Relaxed structures from a DFT study of an O vacancy holding one H in amorphous In-Ga-Zn oxide (In:Ga:Zn = 1:4:1)

They can include metastable forms and reference structures, such as a clean host or a free molecule. Learned potentials proposed many of the starting structures, and made any amorphous part.

A periodic cell (Ga48HIn12O101Zn12, charge +1), relaxed in r2SCAN:
174
Lattice="12.9534 0 0 0 12.9534 0 0 0 12.9534" pbc="T T T"
O 3.67 12.015 0.018
O 12.225 5.238 0.065
O 4.728 5.449 0.167
O 1.702 8.989 0.342
Ga 0.256 10.124 0.37
O 8.826 9.115 0.532
O 2.691 3.395 0.849
O 9.935 6.528 0.781
Ga 2.938 5.296 0.955
Zn 10.584 8.311 1.333
O 7.348 6.415 1.385
Zn 7.342 10 1.47
O 1.271 0.251 1.561
In 7.21 1.774 1.614
Ga 9.69 12.463 1.647
O 5.895 3.373 1.716
O 10.271 3.72 1.729
Zn 5.496 6.835 1.737
O 9.21 1.302 1.84
In 2.922 11.987 1.927
In 12.435 4.651 1.993
Zn 2.763 8.762 1.97
O 3.575 6.834 2.073
O 0.618 10.751 2.118
O 11.387 0.083 2.164
O 12.728 2.623 2.17
O 1.497 5.255 2.284
O 8.259 11.543 2.342
In 1.856 2.141 2.428
Ga 10.941 2.008 2.462
O 3.782 10.266 2.473
In 9.252 5.425 2.588
O 3.616 0.853 2.762
O 6.34 8.856 2.76
O 11.197 8.893 3.009
Ga 12.936 12.409 2.95
O 1.491 8.06 3.336
O 6.576 0.817 3.397
Zn 6.104 4.397 3.371
Ga 2.263 6.45 3.422
O 11.377 5.657 3.469
O 8.927 7.254 3.625
In 0.07 9.437 3.776
Ga 4.911 1.48 3.867
O 7.996 4.156 3.87
Ga 7.152 7.609 3.865
Zn 4.978 9.853 3.913
Ga 7.656 12.306 3.908
O 5.809 6.294 3.955
O 1.063 0.532 4.067
O 4.696 3.281 4.176
O 11.152 2.03 4.312
O 1.663 3.163 4.286
Ga 10.06 8.497 4.383
O 12.279 11.37 4.411
Zn 0.101 2.098 4.841
O 6.549 11.121 4.8
O 3.11 5.693 4.88
O 9.11 12.753 4.938
Ga 3.155 3.825 5.042
O 9.213 9.975 5.029
Ga 11.884 6.081 5.148
O 4.032 8.444 5.103
Zn 2.567 12.839 5.116
O 3.588 11.128 5.24
Ga 4.603 6.728 5.397
O 4.362 0.841 5.561
Ga 10.129 1.259 5.589
H 0.62 6.269 5.644
O 11.301 7.782 5.595
Ga 8.028 3.829 5.701
O 7.202 8.141 5.652
O 1.043 9.669 5.709
Ga 2.876 9.58 6.027
Ga 7.519 9.928 6.054
Ga 0.102 11.266 6.093
Ga 9.982 11.404 6.09
O 11.395 4.885 6.41
In 5.213 11.922 6.371
O 9.191 2.541 6.478
O 6.613 2.943 6.538
O 8.476 5.439 6.486
O 1.365 12.471 6.638
O 10.826 0.056 6.823
O 12.705 2.073 6.772
O 3.512 3.289 6.757
Ga 5.031 2.073 6.91
O 5.381 6.059 6.916
O 11.522 10.577 6.859
O 5.907 10.064 7.071
Ga 1.272 6.177 7.276
O 8.641 10.84 7.308
O 6.351 0.45 7.44
In 7.212 6.878 7.352
Ga 12.269 3.675 7.547
In 11.631 8.712 7.569
O 1.02 4.41 7.694
O 2.978 6.479 7.723
Ga 0.674 0.766 7.77
In 9.991 5.584 7.918
O 2.915 9.408 7.871
In 7.887 1.788 8.039
O 0.13 7.319 8.135
O 4.229 11.988 8.237
Ga 2.405 3.274 8.282
O 10.075 7.658 8.345
Ga 4.48 5.44 8.499
O 4.414 1.71 8.658
Ga 10.943 0.15 8.761
O 7.248 8.443 8.776
O 12.742 12.486 8.804
Ga 6.119 9.884 8.86
O 9.072 0.182 8.961
O 1.485 1.861 8.959
O 5.964 4.241 8.976
O 11.275 4.338 8.955
Zn 3.358 7.892 9.06
Ga 3.276 10.723 9.07
Ga 8.533 11.368 9.084
Ga 5.505 0.093 9.179
O 8.257 6.125 9.155
O 8.625 3.35 9.289
O 11.426 1.824 9.47
O 3.458 4.159 9.454
O 12.4 9.542 9.627
O 6.762 11.485 9.571
Ga 8.818 7.989 9.736
O 4.732 6.718 9.846
Ga 4.975 2.956 9.892
Ga 7.485 4.672 9.93
Ga 0.195 7.894 9.927
O 6.624 1.583 10.002
Ga 10.289 3.16 10.093
O 4.688 9.665 10.057
O 9.071 9.889 10.131
Ga 12.91 11.251 10.225
O 2.031 11.415 10.197
O 1.94 8.134 10.39
O 10.975 11.909 10.442
Zn 0.228 2.066 10.546
O 4.683 12.725 10.837
O 12.4 6.528 10.895
O 1.218 3.664 11.218
O 9.496 7.382 11.39
Ga 2.903 12.575 11.351
Ga 7.58 1.487 11.547
O 9.43 1.668 11.496
O 10.05 4.415 11.466
O 6.664 5.077 11.521
Ga 5.375 6.488 11.568
Ga 10.671 0.301 11.694
O 2.004 1.165 11.712
O 4.587 2.935 11.719
Ga 0.577 5.282 11.752
O 6.747 7.835 11.789
Ga 5.49 9.231 11.756
In 10.043 10.115 11.912
Ga 2.721 2.859 12.038
Ga 10.788 6.06 12.018
O 12.07 1.397 12.079
Ga 2.469 7.875 12.097
O 0.261 11.496 12.092
O 2.081 6.098 12.45
O 4.268 8.004 12.382
Ga 5.468 12.192 12.44
O 7.549 2.946 12.729
O 6.17 10.538 12.812
Zn 0.442 0.371 12.865
O 6.78 0.429 12.892
Zn 9.54 3.288 12.943
Ga 5.865 3.941 12.873
Ga 8.244 7.369 12.947
O 11.644 9.254 12.927
O 9.891 12.006 12.851

A periodic cell (Ga48HIn12O101Zn12, charge +1), relaxed in HSE06:
174
Lattice="12.9534 0 0 0 12.9534 0 0 0 12.9534" pbc="T T T"
Ga 8.238 7.367 0.003
O 3.688 12.037 0.008
O 12.228 5.256 0.085
O 4.723 5.444 0.17
O 1.687 8.985 0.33
Ga 0.242 10.118 0.354
O 8.82 9.115 0.533
O 9.928 6.527 0.794
O 2.685 3.395 0.853
Ga 2.932 5.297 0.956
Zn 10.583 8.315 1.34
O 7.342 6.433 1.396
Zn 7.345 10.01 1.477
O 1.281 0.247 1.555
In 7.204 1.758 1.592
Ga 9.696 12.482 1.645
O 5.92 3.37 1.708
O 10.269 3.724 1.741
Zn 5.488 6.829 1.733
O 9.206 1.315 1.831
In 2.953 12.023 1.908
In 12.443 4.653 1.999
Zn 2.74 8.778 1.963
O 3.567 6.838 2.065
O 0.581 10.75 2.095
O 11.383 0.1 2.181
O 12.728 2.635 2.192
O 1.497 5.26 2.287
O 8.272 11.559 2.343
In 1.853 2.137 2.425
Ga 10.938 2.019 2.478
O 3.741 10.291 2.491
In 9.274 5.429 2.609
O 3.625 0.87 2.753
O 6.347 8.878 2.782
Ga 12.94 12.409 2.938
O 11.212 8.858 3.029
O 1.484 8.06 3.333
O 6.578 0.813 3.377
Zn 6.128 4.39 3.373
Ga 2.264 6.457 3.415
O 11.387 5.646 3.475
O 8.927 7.255 3.63
In 0.078 9.449 3.754
Ga 4.92 1.48 3.863
O 8.012 4.179 3.893
Ga 7.154 7.613 3.866
Zn 4.965 9.858 3.912
Ga 7.664 12.312 3.91
O 5.811 6.301 3.953
O 1.075 0.52 4.055
O 4.713 3.278 4.177
O 11.146 2.027 4.324
O 1.684 3.146 4.275
Ga 10.061 8.494 4.395
O 12.297 11.365 4.397
Zn 0.107 2.086 4.833
O 6.562 11.136 4.811
O 3.117 5.691 4.865
O 9.111 12.75 4.949
Ga 3.166 3.824 5.026
O 9.222 9.977 5.032
O 4.033 8.443 5.108
Zn 2.574 12.838 5.133
Ga 11.874 6.085 5.153
O 3.605 11.13 5.261
Ga 4.604 6.729 5.39
O 4.382 0.837 5.553
Ga 10.129 1.252 5.598
H 0.622 6.276 5.639
O 11.27 7.764 5.622
Ga 8.032 3.829 5.718
O 7.222 8.141 5.656
O 1.061 9.677 5.684
Ga 2.884 9.583 6.031
Ga 7.53 9.931 6.051
Ga 0.109 11.256 6.077
Ga 9.985 11.4 6.099
O 11.388 4.893 6.412
In 5.228 11.921 6.376
O 9.178 2.524 6.482
O 8.469 5.435 6.509
O 6.614 2.946 6.551
O 1.344 12.479 6.632
O 3.5 3.271 6.738
O 10.826 0.048 6.83
O 12.7 2.077 6.768
O 11.534 10.561 6.839
Ga 5.032 2.071 6.905
O 5.372 6.09 6.927
O 5.929 10.072 7.073
Ga 1.256 6.176 7.284
O 8.662 10.819 7.319
O 6.359 0.451 7.438
In 7.21 6.882 7.352
Ga 12.254 3.677 7.538
In 11.622 8.713 7.577
O 1.002 4.411 7.69
O 2.961 6.47 7.724
Ga 0.659 0.768 7.768
In 9.992 5.602 7.915
O 2.928 9.415 7.872
In 7.883 1.786 8.045
O 0.122 7.324 8.135
O 4.248 11.981 8.235
Ga 2.394 3.277 8.259
O 10.091 7.655 8.375
Ga 4.471 5.449 8.503
O 4.424 1.708 8.649
Ga 10.939 0.159 8.767
O 7.255 8.435 8.781
O 12.739 12.495 8.813
O 9.069 0.179 8.95
O 1.478 1.868 8.942
O 11.243 4.329 8.934
Ga 6.134 9.882 8.858
O 5.948 4.25 8.98
O 8.255 6.12 9.148
Zn 3.332 7.884 9.058
Ga 3.296 10.723 9.073
Ga 8.545 11.363 9.088
Ga 5.517 0.094 9.171
O 8.603 3.335 9.316
O 3.45 4.15 9.428
O 11.418 1.83 9.477
O 12.407 9.54 9.617
O 6.777 11.48 9.563
Ga 8.819 7.982 9.747
Ga 4.961 2.958 9.881
Ga 7.471 4.676 9.921
O 4.71 6.714 9.857
Ga 0.179 7.887 9.929
O 6.62 1.58 9.999
Ga 10.277 3.163 10.092
O 4.705 9.669 10.054
O 9.075 9.886 10.15
Ga 12.901 11.248 10.214
O 2.05 11.418 10.192
O 1.922 8.117 10.394
O 10.966 11.917 10.432
Zn 0.23 2.071 10.544
O 4.696 12.715 10.826
O 12.393 6.523 10.905
O 1.214 3.669 11.233
Ga 2.921 12.581 11.335
O 9.473 7.354 11.401
Ga 7.584 1.492 11.534
O 9.43 1.657 11.499
O 10.081 4.397 11.481
O 6.651 5.072 11.514
Ga 5.368 6.484 11.57
Ga 10.677 0.301 11.687
O 2.02 1.163 11.706
O 4.576 2.946 11.707
Ga 0.57 5.284 11.765
O 6.733 7.828 11.803
Ga 5.485 9.223 11.753
In 10.02 10.124 11.933
Ga 2.716 2.861 12.043
Ga 10.781 6.052 12.033
O 12.085 1.376 12.073
Ga 2.462 7.869 12.096
O 0.261 11.481 12.071
O 4.257 8.006 12.373
Ga 5.481 12.188 12.423
O 2.073 6.097 12.456
O 7.544 2.94 12.718
Zn 0.465 0.35 12.845
O 6.16 10.533 12.808
O 6.786 0.427 12.876
Ga 5.861 3.938 12.866
O 11.623 9.263 12.923
O 9.911 12.009 12.857
Zn 9.534 3.279 12.95

A periodic cell (Ga48HIn12O101Zn12, net moment 1 μB), relaxed in r2SCAN:
174
Lattice="12.9534 0 0 0 12.9534 0 0 0 12.9534" pbc="T T T"
O 11.69 9.231 0.004
O 3.65 12.003 0.026
O 12.225 5.157 0.138
O 4.755 5.403 0.115
Ga 0.297 10.11 0.398
O 1.732 8.974 0.463
O 8.856 9.1 0.51
O 9.928 6.53 0.706
O 2.793 3.355 0.865
Ga 3.019 5.343 1.032
O 7.373 6.37 1.332
Zn 10.596 8.281 1.357
Zn 7.372 9.95 1.465
O 1.282 0.297 1.582
In 7.214 1.761 1.605
O 5.896 3.349 1.69
O 10.262 3.633 1.664
Zn 5.545 6.878 1.741
Ga 9.732 12.41 1.673
O 9.163 1.209 1.895
In 2.859 11.857 1.916
In 12.427 4.697 2.129
O 3.685 6.797 2.073
Zn 2.776 8.513 2.132
O 0.663 10.817 2.135
O 11.413 0.15 2.182
O 1.556 5.176 2.207
In 1.957 2.149 2.426
O 8.327 11.449 2.369
Ga 10.838 2.017 2.488
In 9.112 5.421 2.483
O 3.691 10.148 2.532
O 12.78 2.691 2.591
O 6.331 8.83 2.75
O 3.623 0.72 2.786
O 11.191 9.009 2.992
Ga 0.034 12.524 2.971
Zn 6.074 4.384 3.333
O 11.041 5.758 3.262
O 6.597 0.733 3.367
O 1.363 7.898 3.364
O 8.889 7.327 3.552
Ga 4.943 1.37 3.849
O 7.956 4.101 3.842
Ga 1.694 6.155 3.771
In 0.1 9.455 3.769
Ga 7.143 7.625 3.911
Zn 4.962 9.815 3.913
Ga 7.672 12.233 3.9
O 5.854 6.263 3.972
O 1.113 0.786 4.096
O 4.749 3.176 4.159
O 10.926 2.071 4.329
Ga 10.083 8.477 4.354
O 12.389 11.466 4.406
O 0.358 5.094 4.501
Zn 12.843 2.27 4.673
O 3.142 5.567 4.824
O 6.551 11.063 4.796
Ga 3.155 3.721 4.921
Ga 11.755 5.94 4.938
O 9.086 12.69 4.979
O 4.033 8.415 5.124
O 9.244 9.931 5.083
Zn 2.569 12.87 5.126
Ga 4.564 6.668 5.323
O 3.56 11.117 5.266
O 4.391 0.779 5.549
O 11.373 7.707 5.491
Ga 10.029 1.227 5.634
Ga 7.956 3.81 5.686
O 7.199 8.131 5.687
O 1.046 9.701 5.704
H 1.153 7.05 5.878
Ga 2.872 9.546 6.042
Ga 7.536 9.905 6.082
Ga 0.123 11.29 6.117
Ga 9.989 11.374 6.133
O 11.237 4.911 6.339
In 5.216 11.88 6.37
O 9.106 2.523 6.504
O 6.541 2.937 6.55
O 8.374 5.421 6.47
O 12.737 2.21 6.637
O 3.364 3.124 6.648
O 1.348 12.544 6.623
O 10.835 0.059 6.841
O 11.548 10.539 6.835
Ga 4.982 2.03 6.889
O 5.324 6.026 6.887
O 5.912 10.043 7.087
Ga 1.356 6.375 7.25
O 8.635 10.841 7.334
O 6.368 0.399 7.439
Ga 12.293 3.83 7.412
In 7.134 6.859 7.371
In 11.697 8.631 7.473
O 1.018 4.571 7.61
Ga 0.606 0.864 7.702
In 9.943 5.62 7.85
O 3.003 6.494 7.948
O 2.878 9.387 7.889
In 7.841 1.788 8.069
Ga 2.318 3.38 8.202
O 10.043 7.702 8.24
O 4.238 11.959 8.241
O 0.096 7.307 8.273
Ga 4.489 5.468 8.539
O 4.432 1.667 8.642
Ga 10.944 0.162 8.799
O 7.247 8.441 8.785
O 12.754 12.53 8.777
O 1.405 1.966 8.899
O 11.285 4.387 8.869
Ga 6.114 9.875 8.876
O 9.074 0.182 8.977
O 5.978 4.245 9.001
O 8.264 6.129 9.135
Ga 3.252 10.715 9.058
Ga 8.53 11.375 9.104
Ga 5.512 0.066 9.179
Zn 3.385 7.92 9.203
O 8.628 3.335 9.312
O 3.467 4.114 9.385
O 11.434 1.839 9.494
O 6.761 11.467 9.599
Ga 8.854 8.012 9.687
O 12.379 9.578 9.699
Ga 4.96 2.94 9.852
Ga 7.508 4.678 9.939
O 4.822 6.722 9.882
O 6.633 1.548 9.999
Ga 10.339 3.229 10.007
Ga 0.188 7.939 10.014
O 4.675 9.654 10.063
O 9.096 9.908 10.132
Ga 12.931 11.28 10.222
O 2.025 11.441 10.181
O 1.935 8.22 10.488
O 11.021 11.943 10.46
Zn 0.242 2.103 10.553
O 4.685 12.707 10.846
O 12.443 6.553 11.015
O 1.244 3.68 11.261
O 9.546 7.407 11.329
Ga 2.907 12.574 11.349
O 10.098 4.415 11.425
Ga 7.587 1.453 11.546
O 9.431 1.611 11.545
O 6.75 5.093 11.545
Ga 5.416 6.476 11.603
Ga 10.708 0.299 11.741
O 2.018 1.172 11.692
O 4.611 2.917 11.68
O 6.77 7.846 11.805
Ga 5.496 9.225 11.767
Ga 0.611 5.282 11.869
In 10.112 10.071 11.897
Ga 2.755 2.867 12.046
Ga 10.833 6.049 12.02
O 12.1 1.414 12.119
O 0.309 11.488 12.114
Ga 2.48 7.887 12.185
O 4.291 7.997 12.379
O 2.13 6.099 12.49
Ga 5.455 12.177 12.457
O 7.562 2.92 12.714
Ga 5.894 3.923 12.842
O 6.162 10.529 12.837
Zn 0.484 0.356 12.854
O 6.772 0.407 12.895
Zn 9.588 3.235 12.865
Ga 8.284 7.363 12.888
O 9.986 11.954 12.887

A periodic cell (Ga48HIn12O101Zn12, net moment 1 μB), relaxed in HSE06:
174
Lattice="12.9534 0 0 0 12.9534 0 0 0 12.9534" pbc="T T T"
O 11.673 9.246 0.001
O 3.655 12.017 0.019
O 4.753 5.397 0.119
O 12.23 5.168 0.156
O 1.716 8.967 0.447
Ga 0.29 10.109 0.38
O 8.851 9.093 0.513
O 9.933 6.532 0.713
O 2.774 3.357 0.875
Ga 3.016 5.353 1.036
O 7.386 6.362 1.346
Zn 10.603 8.283 1.363
Zn 7.372 9.955 1.469
O 1.283 0.296 1.573
In 7.203 1.743 1.586
O 5.916 3.341 1.684
O 10.247 3.627 1.665
Ga 9.73 12.425 1.67
Zn 5.553 6.886 1.754
O 9.148 1.212 1.904
In 2.873 11.882 1.901
In 12.441 4.701 2.137
O 3.688 6.811 2.058
Zn 2.776 8.529 2.112
O 0.65 10.822 2.109
O 11.404 0.165 2.188
O 1.556 5.198 2.212
In 1.944 2.14 2.421
O 8.333 11.458 2.37
Ga 10.823 2.027 2.499
In 9.125 5.424 2.492
O 3.673 10.177 2.539
O 12.781 2.703 2.604
O 3.616 0.729 2.784
O 6.339 8.831 2.763
O 11.215 8.973 3.012
Ga 0.031 12.524 2.951
O 6.587 0.724 3.348
Zn 6.098 4.373 3.337
O 11.047 5.736 3.264
O 1.381 7.92 3.367
O 8.896 7.326 3.564
In 0.12 9.471 3.744
Ga 4.941 1.369 3.843
Ga 1.702 6.178 3.77
O 7.97 4.123 3.865
Ga 7.153 7.626 3.922
Zn 4.955 9.817 3.91
Ga 7.672 12.238 3.899
O 5.86 6.27 3.974
O 1.116 0.773 4.08
O 4.759 3.173 4.155
O 10.918 2.051 4.335
Ga 10.088 8.476 4.367
O 12.404 11.459 4.384
O 0.368 5.141 4.512
Zn 12.835 2.229 4.676
O 3.153 5.577 4.817
O 6.559 11.072 4.805
Ga 3.179 3.737 4.917
Ga 11.752 5.949 4.938
O 9.076 12.684 4.992
O 4.045 8.424 5.134
O 9.25 9.935 5.085
Zn 2.575 12.874 5.144
Ga 4.572 6.678 5.323
O 3.575 11.126 5.286
O 4.406 0.778 5.545
O 11.341 7.692 5.521
Ga 10.017 1.216 5.64
Ga 7.958 3.811 5.703
O 7.217 8.134 5.697
O 1.066 9.716 5.678
H 1.163 7.075 5.883
Ga 2.882 9.553 6.044
Ga 7.546 9.911 6.081
Ga 0.127 11.284 6.094
Ga 9.99 11.37 6.143
O 11.225 4.909 6.326
In 5.229 11.88 6.377
O 9.088 2.505 6.508
O 8.368 5.42 6.488
O 12.728 2.21 6.641
O 6.54 2.938 6.562
O 3.357 3.113 6.634
O 1.324 12.553 6.614
O 10.829 0.052 6.845
O 11.561 10.527 6.813
Ga 4.984 2.029 6.887
O 5.322 6.057 6.9
O 5.936 10.054 7.092
Ga 1.349 6.375 7.251
O 8.656 10.819 7.347
O 6.374 0.4 7.439
Ga 12.282 3.836 7.394
In 7.136 6.864 7.374
In 11.691 8.636 7.483
O 1.005 4.571 7.598
Ga 0.595 0.866 7.703
In 9.949 5.644 7.832
O 2.994 6.485 7.949
O 2.894 9.395 7.889
In 7.836 1.784 8.078
Ga 2.309 3.383 8.182
O 4.256 11.954 8.241
O 0.085 7.306 8.268
O 10.055 7.702 8.262
Ga 4.484 5.475 8.545
O 4.441 1.666 8.636
Ga 10.94 0.175 8.803
O 11.26 4.391 8.84
O 7.251 8.431 8.797
O 12.749 12.545 8.788
O 1.399 1.974 8.886
Ga 6.13 9.874 8.877
O 9.072 0.176 8.967
O 5.963 4.249 9.006
O 8.268 6.12 9.125
Ga 3.271 10.715 9.062
Ga 8.544 11.368 9.111
Ga 5.522 0.066 9.175
Zn 3.369 7.914 9.199
O 8.608 3.318 9.34
O 3.46 4.109 9.361
O 11.419 1.851 9.498
O 6.777 11.462 9.595
Ga 8.856 8.003 9.698
O 12.396 9.574 9.676
Ga 4.944 2.943 9.846
Ga 7.496 4.681 9.929
O 4.804 6.716 9.895
O 6.629 1.54 9.998
Ga 10.332 3.248 9.992
Ga 0.179 7.928 10.009
O 4.692 9.656 10.06
O 9.101 9.901 10.153
Ga 12.924 11.276 10.209
O 2.039 11.444 10.172
O 11.012 11.946 10.448
O 1.922 8.201 10.486
Zn 0.239 2.11 10.55
O 4.694 12.692 10.838
O 12.439 6.549 11.025
O 1.24 3.681 11.275
O 9.523 7.377 11.336
Ga 2.918 12.577 11.335
O 10.128 4.399 11.433
Ga 7.583 1.45 11.54
O 6.737 5.083 11.537
O 9.419 1.585 11.565
Ga 5.408 6.468 11.609
Ga 10.709 0.293 11.732
O 2.032 1.17 11.69
O 4.595 2.928 11.673
O 6.756 7.833 11.833
Ga 5.492 9.213 11.765
Ga 0.606 5.282 11.882
In 10.083 10.076 11.925
Ga 10.831 6.041 12.032
O 12.107 1.392 12.106
Ga 2.746 2.868 12.058
O 0.31 11.476 12.091
Ga 2.473 7.879 12.178
O 4.278 7.998 12.367
Ga 5.457 12.169 12.448
O 2.125 6.097 12.494
O 7.55 2.91 12.705
Zn 0.5 0.341 12.831
Ga 5.889 3.918 12.839
O 6.15 10.521 12.831
O 6.766 0.402 12.886
Zn 9.58 3.222 12.86
Ga 8.284 7.352 12.898
O 10 11.953 12.894

A periodic cell (Ga48HIn12O101Zn12, charge -1), relaxed in r2SCAN:
174
Lattice="12.9534 0 0 0 12.9534 0 0 0 12.9534" pbc="T T T"
O 6.752 0.419 0.004
O 4.735 5.404 0.106
O 3.653 12.026 0.064
Ga 0.273 10.1 0.421
O 1.729 8.989 0.494
O 8.844 9.09 0.493
O 9.925 6.506 0.668
O 2.691 3.429 0.893
Ga 2.897 5.369 1.12
O 7.374 6.359 1.34
Zn 10.592 8.261 1.297
Zn 7.358 9.929 1.476
O 1.261 0.221 1.573
O 10.185 3.609 1.621
In 7.229 1.812 1.662
O 5.856 3.353 1.707
Zn 5.525 6.794 1.685
Ga 9.672 12.38 1.652
In 12.339 4.602 1.935
O 9.157 1.186 1.96
O 3.679 6.8 2.05
In 2.851 11.876 1.96
O 11.371 0.038 2.13
O 12.691 2.582 2.179
Zn 2.797 8.532 2.171
O 0.587 10.738 2.184
O 1.366 5.308 2.272
Ga 10.889 1.962 2.43
In 1.848 2.104 2.396
O 8.264 11.452 2.371
In 9.14 5.381 2.498
O 3.733 10.177 2.52
O 3.566 0.753 2.827
O 6.34 8.831 2.776
O 11.155 8.935 2.945
Ga 12.874 12.362 2.984
O 11.111 5.604 3.277
O 6.556 0.778 3.406
Zn 6.021 4.379 3.357
O 1.47 8.004 3.463
O 8.881 7.249 3.584
O 7.923 4.051 3.803
In 0.021 9.376 3.842
Ga 4.885 1.421 3.879
Ga 1.387 6.208 3.912
Ga 7.124 7.59 3.905
Zn 4.966 9.817 3.932
Ga 7.653 12.277 3.906
O 5.81 6.252 3.987
O 0.998 0.461 4.091
O 4.673 3.222 4.188
O 11.116 1.996 4.284
O 1.674 3.082 4.253
Ga 10.059 8.45 4.335
O 12.168 11.341 4.457
Zn 0.068 2.082 4.78
O 3.004 5.627 4.845
Ga 12.092 6.042 4.805
O 6.548 11.093 4.807
O 9.108 12.714 4.948
Ga 3.129 3.796 5.041
O 9.243 9.922 5.058
Zn 2.544 12.815 5.118
O 4.045 8.446 5.161
Ga 4.48 6.672 5.295
O 3.559 11.11 5.289
O 11.44 7.792 5.432
O 4.351 0.803 5.585
Ga 10.113 1.235 5.579
Ga 7.962 3.776 5.643
O 7.21 8.13 5.676
O 1.012 9.752 5.756
H 1.372 7.238 6.018
Ga 2.839 9.546 6.062
Ga 7.536 9.911 6.064
Ga 0.061 11.338 6.116
Ga 10.015 11.371 6.081
O 11.443 5.022 6.209
O 9.149 2.519 6.437
O 8.37 5.414 6.386
In 5.208 11.892 6.38
O 6.572 2.902 6.537
O 12.705 2.171 6.722
O 1.326 12.546 6.66
O 10.862 0.065 6.819
O 3.469 3.239 6.761
Ga 4.984 2.047 6.922
O 5.263 6.041 6.879
O 11.53 10.595 6.953
O 5.92 10.053 7.084
Ga 12.336 3.859 7.345
Ga 1.405 6.424 7.317
In 7.103 6.832 7.334
O 8.635 10.869 7.288
In 11.742 8.655 7.43
O 6.37 0.395 7.455
O 1.073 4.582 7.543
In 10.001 5.686 7.651
Ga 0.643 0.874 7.764
O 2.88 9.384 7.917
In 7.867 1.766 8.027
O 2.988 6.458 8.131
O 10.056 7.729 8.158
Ga 2.354 3.42 8.269
O 0.078 7.306 8.287
O 4.245 11.958 8.261
Ga 4.51 5.451 8.576
O 4.444 1.658 8.675
O 11.254 4.421 8.74
Ga 10.954 0.18 8.779
O 7.245 8.418 8.758
O 9.085 0.183 8.946
O 1.44 1.995 8.939
Ga 6.129 9.868 8.869
O 12.77 12.588 8.861
O 5.988 4.226 8.991
O 8.308 6.106 9.046
Ga 3.245 10.726 9.077
Ga 8.547 11.37 9.064
Ga 5.523 0.061 9.202
O 8.608 3.304 9.268
Zn 3.445 7.945 9.267
O 11.415 1.868 9.492
O 3.494 4.114 9.487
Ga 8.87 7.992 9.619
O 6.783 11.458 9.592
O 12.397 9.604 9.703
Ga 4.99 2.921 9.892
Ga 10.333 3.283 9.902
Ga 7.537 4.687 9.905
O 4.903 6.733 9.878
O 6.629 1.544 10.028
Ga 0.205 7.978 10.011
O 4.69 9.65 10.063
O 9.104 9.887 10.079
O 2.036 11.461 10.217
Ga 12.925 11.296 10.257
O 10.989 11.93 10.449
O 1.947 8.229 10.515
Zn 0.231 2.1 10.567
O 4.698 12.686 10.871
O 12.433 6.581 10.972
O 1.247 3.697 11.228
O 10.022 4.438 11.328
O 9.527 7.409 11.287
Ga 2.916 12.603 11.388
O 6.761 5.076 11.521
Ga 7.553 1.446 11.592
O 9.388 1.591 11.575
Ga 5.425 6.46 11.61
Ga 10.665 0.285 11.725
O 2.021 1.201 11.733
O 4.609 2.898 11.725
Ga 0.602 5.304 11.799
O 6.762 7.837 11.828
Ga 5.496 9.22 11.774
Ga 10.795 6.056 11.935
In 10.093 10.067 11.86
O 12.076 1.384 12.081
Ga 2.746 2.91 12.069
O 0.281 11.485 12.14
Ga 2.469 7.895 12.221
O 4.282 7.996 12.367
O 2.074 6.114 12.532
Ga 5.452 12.179 12.503
O 7.542 2.928 12.745
Zn 9.57 3.254 12.796
O 6.164 10.523 12.84
Zn 0.444 0.369 12.881
Ga 5.878 3.927 12.856
O 12.153 5.083 12.93
Ga 8.274 7.35 12.888
O 11.68 9.219 12.911
O 9.906 11.94 12.855
